Relaxed crystal structures

Rb2Cr2O7 (P-1), relaxed in r2SCAN:
{"group": "P-1", "cell": {"a": 7.418, "b": 7.632, "c": 7.818, "alpha": 107.96, "beta": 92.58, "gamma": 109.47}, "sites": [["Rb", "2i", 0.117, 0.0006, 0.2512], ["Rb", "2i", 0.3088, 0.5932, 0.7376], ["Cr", "2i", 0.201, 0.512, 0.2395], ["Cr", "2i", 0.4194, 0.1368, 0.7837], ["O", "2i", 0.0287, 0.3325, 0.0902], ["O", "2i", 0.1113, 0.6549, 0.3745], ["O", "2i", 0.2675, 0.1684, 0.6528], ["O", "2i", 0.3123, 0.4256, 0.3547], ["O", "2i", 0.3242, 0.0952, 0.9548], ["O", "2i", 0.3687, 0.6451, 0.1279], ["O", "2i", 0.4806, 0.9564, 0.6746]]}

Tb2Hf2O7 (Fd-3m), relaxed in r2SCAN:
{"group": "Fd-3m", "origin": 2, "cell": {"a": 10.474}, "sites": [["Tb", "16c", 0, 0, 0], ["Hf", "16d", 0.5, 0.5, 0.5], ["O", "8a", 0.125, 0.125, 0.125], ["O", "48f", 0.4121, 0.125, 0.125]]}
